Relaxed surfaces of FeAl6 (Cmcm)

Miller indices refer to the conventional cell with roughly a = 7.4 Å, b = 6.4 Å, c = 8.7 Å. A slab's termination, or an adsorbate's site, needn't be the most stable one. Unless it was free, the lattice is the bulk crystal's, which may come from another functional.

A (111) slab (24 Al and 4 Fe atoms), relaxed in RPBE:
28
Lattice="4.9559 0 0 0.6808 10.1196 0 0 0 21.515" pbc="T T F"
Al 4.158 7.369 7.132
Al 2.75 9.853 7.218
Al 2.698 2.967 7.389
Al 0.419 4.771 7.541
Al 0.298 1.805 7.667
Fe 5.169 9.536 7.853
Al 1.566 7.582 8.334
Al 2.91 5.406 8.568
Al 3.387 1.041 9.385
Fe 4.121 3.514 9.44
Al 4.098 8.303 9.827
Al 1.568 9.885 9.757
Al 1.586 3.096 9.99
Al 0.437 5.71 10.152
Al 3.158 5.004 11.363
Al 2.009 7.618 11.525
Al 4.452 2.412 11.688
Al 2.026 0.83 11.758
Fe 4.429 7.2 12.075
Al 5.163 9.673 12.13
Al 0.684 5.308 12.947
Al 2.028 3.132 13.181
Fe 3.381 1.179 13.662
Al 3.296 8.909 13.848
Al 3.176 5.944 13.974
Al 0.896 7.747 14.126
Al 0.844 0.862 14.297
Al 4.392 3.345 14.383

A (111) slab with N added as an adsorbate (24 Al, 4 Fe and 1 N atoms), relaxed in RPBE with the first 14 atoms held:
29
Lattice="4.9559 0 0 0.6808 10.1196 0 0 0 21.515" pbc="T T F"
Al 4.158 7.369 5.882
Al 2.75 9.853 5.968
Al 2.698 2.967 6.139
Al 0.419 4.771 6.291
Al 0.298 1.805 6.417
Fe 5.169 9.536 6.603
Al 1.566 7.582 7.084
Al 2.91 5.406 7.318
Al 3.387 1.041 8.135
Fe 4.121 3.514 8.19
Al 1.568 9.885 8.507
Al 4.098 8.303 8.577
Al 1.586 3.096 8.74
Al 0.437 5.71 8.902
Al 3.151 5.056 10.098
Al 1.961 7.602 10.246
Al 2.005 0.829 10.484
Al 4.422 2.485 10.487
Al 5.131 9.716 10.836
Fe 4.385 7.212 10.854
Al 1.936 3.151 11.723
Al 0.466 5.301 12.126
Fe 3.319 1.193 12.413
Al 3.272 8.947 12.556
Al 3.009 6.093 12.797
Al 0.865 7.86 12.824
Al 0.812 0.875 13.013
Al 4.117 3.146 13.422
N 4.229 4.944 13.582

A (111) slab with N added as an adsorbate (24 Al, 4 Fe and 1 N atoms), relaxed in RPBE with the first 14 atoms held:
29
Lattice="4.9559 0 0 0.6808 10.1196 0 0 0 21.515" pbc="T T F"
Al 4.158 7.369 5.882
Al 2.75 9.853 5.968
Al 2.698 2.967 6.139
Al 0.419 4.771 6.291
Al 0.298 1.805 6.417
Fe 5.169 9.536 6.603
Al 1.566 7.582 7.084
Al 2.91 5.406 7.318
Al 3.387 1.041 8.135
Fe 4.121 3.514 8.19
Al 1.568 9.885 8.507
Al 4.098 8.303 8.577
Al 1.586 3.096 8.74
Al 0.437 5.71 8.902
Al 3.175 5.006 10.129
Al 2.019 7.631 10.282
Al 4.444 2.38 10.416
Al 2.003 0.825 10.515
Fe 4.45 7.186 10.833
Al 5.115 9.673 10.87
Al 0.789 5.289 11.617
Al 2.033 3.097 11.942
Fe 3.383 1.181 12.402
Al 3.246 5.852 12.825
Al 3.34 9.001 12.788
Al 1.069 7.666 12.883
Al 0.822 0.863 13.071
Al 4.418 3.347 13.113
N 4.233 7.405 13.162

A (111) slab with N added as an adsorbate (24 Al, 4 Fe and 1 N atoms), relaxed in RPBE with the first 14 atoms held:
29
Lattice="4.9559 0 0 0.6808 10.1196 0 0 0 21.515" pbc="T T F"
Al 4.158 7.369 5.882
Al 2.75 9.853 5.968
Al 2.698 2.967 6.139
Al 0.419 4.771 6.291
Al 0.298 1.805 6.417
Fe 5.169 9.536 6.603
Al 1.566 7.582 7.084
Al 2.91 5.406 7.318
Al 3.387 1.041 8.135
Fe 4.121 3.514 8.19
Al 1.568 9.885 8.507
Al 4.098 8.303 8.577
Al 1.586 3.096 8.74
Al 0.437 5.71 8.902
Al 3.12 5.005 10.106
Al 2.03 7.615 10.203
Al 1.997 0.88 10.535
Al 4.451 2.461 10.514
Fe 4.471 7.158 10.82
Al 5.113 9.666 10.906
Al 0.591 5.121 11.53
Al 2.099 3.203 12.167
Fe 3.346 1.149 12.463
Al 3.165 5.992 12.756
Al 0.782 7.583 12.771
Al 3.296 8.895 12.754
Al 0.822 0.941 13.07
Al 4.46 3.325 13.253
N 2.381 7.49 13.627

A (100) slab with N added as an adsorbate (24 Al, 4 Fe and 1 N atoms), relaxed in RPBE with the first 14 atoms held:
29
Lattice="6.5095 0 0 0 8.8493 0 0 0 20.591" pbc="T T F"
Al 0 0 6.007
Al 4.712 2.212 6.026
Al 0 4.425 6.007
Al 1.797 6.637 6.026
Al 2.371 0.909 6.846
Al 2.371 3.515 6.846
Al 4.139 5.334 6.846
Al 4.139 7.94 6.846
Fe 0.333 2.212 7.234
Fe 6.176 6.637 7.234
Al 0 0 8.626
Al 0 4.425 8.626
Al 4.826 2.212 8.731
Al 1.684 6.637 8.731
Al 1.643 2.199 9.305
Al 4.932 6.599 9.365
Al 3.198 4.435 9.459
Al 3.382 0.006 9.577
Fe 2.865 6.652 10.833
Fe 3.674 2.247 10.923
Al 5.698 3.51 11.051
Al 0.787 7.998 11.077
Al 0.847 5.407 11.412
Al 5.561 0.885 11.916
Al 1.502 2.435 11.959
Al 3.372 4.52 12.051
Al 4.939 6.881 12.057
Al 2.894 0.121 12.164
N 0.951 0.64 12.397

A (100) slab with N added as an adsorbate (24 Al, 4 Fe and 1 N atoms), relaxed in RPBE with the first 14 atoms held:
29
Lattice="6.5095 0 0 0 8.8493 0 0 0 20.591" pbc="T T F"
Al 0 0 6.007
Al 4.712 2.212 6.026
Al 0 4.425 6.007
Al 1.797 6.637 6.026
Al 2.371 0.909 6.846
Al 2.371 3.515 6.846
Al 4.139 5.334 6.846
Al 4.139 7.94 6.846
Fe 0.333 2.212 7.234
Fe 6.176 6.637 7.234
Al 0 0 8.626
Al 0 4.425 8.626
Al 4.826 2.212 8.731
Al 1.684 6.637 8.731
Al 4.863 6.64 9.315
Al 1.531 2.209 9.36
Al 3.178 8.846 9.443
Al 3.174 4.427 9.528
Fe 3.58 2.179 10.769
Fe 2.99 6.661 10.841
Al 5.714 0.933 11.081
Al 5.671 3.534 11.094
Al 0.964 7.961 11.744
Al 1.021 5.296 11.753
Al 3.398 0.035 12.023
Al 1.485 2.194 12.044
Al 3.36 4.235 12.159
Al 4.866 6.452 12.231
N 0.094 6.617 12.663

A (100) slab (24 Al and 4 Fe atoms), relaxed in RPBE with the first 14 atoms held:
28
Lattice="6.5095 0 0 0 8.8493 0 0 0 20.591" pbc="T T F"
Al 0 0 6.007
Al 4.712 2.212 6.026
Al 0 4.425 6.007
Al 1.797 6.637 6.026
Al 2.371 0.909 6.846
Al 2.371 3.515 6.846
Al 4.139 5.334 6.846
Al 4.139 7.94 6.846
Fe 0.333 2.212 7.234
Fe 6.176 6.637 7.234
Al 0 0 8.626
Al 0 4.425 8.626
Al 4.826 2.212 8.731
Al 1.684 6.637 8.731
Al 1.571 2.207 9.359
Al 4.944 6.632 9.362
Al 3.252 4.421 9.457
Al 3.258 8.845 9.456
Fe 3.595 2.207 10.856
Fe 2.918 6.632 10.857
Al 5.635 0.913 11.243
Al 5.626 3.521 11.228
Al 0.879 5.337 11.243
Al 0.887 7.946 11.23
Al 1.461 2.217 12.058
Al 3.252 4.421 12.077
Al 5.054 6.639 12.061
Al 3.263 8.848 12.076

A (111) slab with Cl added as an adsorbate (48 Al, 1 Cl and 8 Fe atoms), relaxed in RPBE with the first 28 atoms held:
57
Lattice="9.9118 0 0 0.6808 10.1196 0 0 0 21.515" pbc="T T F"
Al 4.158 7.369 5.882
Al 9.114 7.369 5.882
Al 2.75 9.853 5.968
Al 7.706 9.853 5.968
Al 2.698 2.967 6.139
Al 7.654 2.967 6.139
Al 0.419 4.771 6.291
Al 5.374 4.771 6.291
Al 0.298 1.805 6.417
Al 5.254 1.805 6.417
Fe 5.169 9.536 6.603
Fe 10.125 9.536 6.603
Al 1.566 7.582 7.084
Al 6.522 7.582 7.084
Al 2.91 5.406 7.318
Al 7.866 5.406 7.318
Al 3.387 1.041 8.135
Al 8.343 1.041 8.135
Fe 4.121 3.514 8.19
Fe 9.077 3.514 8.19
Al 1.568 9.885 8.507
Al 6.524 9.885 8.507
Al 4.098 8.303 8.577
Al 9.054 8.303 8.577
Al 1.586 3.096 8.74
Al 6.542 3.096 8.74
Al 0.437 5.71 8.902
Al 5.393 5.71 8.902
Al 3.159 4.996 10.094
Al 8.113 5.009 10.117
Al 2.009 7.613 10.282
Al 6.974 7.617 10.266
Al 4.45 2.395 10.436
Al 9.4 2.409 10.436
Al 2.029 0.816 10.507
Al 6.982 0.816 10.516
Fe 9.394 7.194 10.786
Fe 4.435 7.206 10.877
Al 10.115 9.664 10.895
Al 5.164 9.641 10.95
Al 0.664 5.307 11.697
Al 5.637 5.301 11.701
Al 2.024 3.138 11.903
Al 6.983 3.133 11.915
Fe 3.369 1.192 12.406
Fe 8.336 1.19 12.417
Al 8.243 8.904 12.631
Al 3.149 5.92 12.681
Al 8.155 6.02 12.732
Al 3.277 8.901 12.651
Al 0.853 7.736 12.899
Al 5.887 7.681 12.94
Al 0.856 0.871 13.048
Al 5.8 0.898 13.048
Al 4.377 3.348 13.134
Al 9.344 3.353 13.132
Cl 4.639 7.896 14.834

A (111) slab with OH added as an adsorbate (48 Al, 8 Fe, 1 H and 1 O atoms), relaxed in RPBE with the first 28 atoms held:
58
Lattice="9.9118 0 0 0.6808 10.1196 0 0 0 21.515" pbc="T T F"
Al 4.158 7.369 5.882
Al 9.114 7.369 5.882
Al 2.75 9.853 5.968
Al 7.706 9.853 5.968
Al 2.698 2.967 6.139
Al 7.654 2.967 6.139
Al 0.419 4.771 6.291
Al 5.374 4.771 6.291
Al 0.298 1.805 6.417
Al 5.254 1.805 6.417
Fe 5.169 9.536 6.603
Fe 10.125 9.536 6.603
Al 1.566 7.582 7.084
Al 6.522 7.582 7.084
Al 2.91 5.406 7.318
Al 7.866 5.406 7.318
Al 3.387 1.041 8.135
Al 8.343 1.041 8.135
Fe 4.121 3.514 8.19
Fe 9.077 3.514 8.19
Al 1.568 9.885 8.507
Al 6.524 9.885 8.507
Al 4.098 8.303 8.577
Al 9.054 8.303 8.577
Al 1.586 3.096 8.74
Al 6.542 3.096 8.74
Al 0.437 5.71 8.902
Al 5.393 5.71 8.902
Al 3.155 5 10.079
Al 8.11 5.019 10.117
Al 2.018 7.625 10.303
Al 6.973 7.629 10.27
Al 4.447 2.394 10.432
Al 9.395 2.419 10.434
Al 2.02 0.813 10.513
Al 6.979 0.818 10.513
Fe 9.392 7.202 10.797
Fe 4.439 7.198 10.862
Al 5.129 9.645 10.93
Al 10.103 9.67 10.886
Al 0.648 5.308 11.7
Al 5.636 5.312 11.714
Al 2.017 3.139 11.896
Al 6.985 3.143 11.906
Fe 3.368 1.204 12.406
Fe 8.337 1.195 12.414
Al 3.129 5.886 12.642
Al 8.152 6.032 12.749
Al 8.255 8.915 12.651
Al 3.362 8.883 12.791
Al 5.889 7.71 12.915
Al 0.872 7.753 12.901
Al 0.868 0.845 13.04
Al 5.8 0.911 13.024
Al 9.345 3.346 13.134
Al 4.373 3.351 13.128
O 4.559 8.139 14.186
H 4.77 8.733 14.927
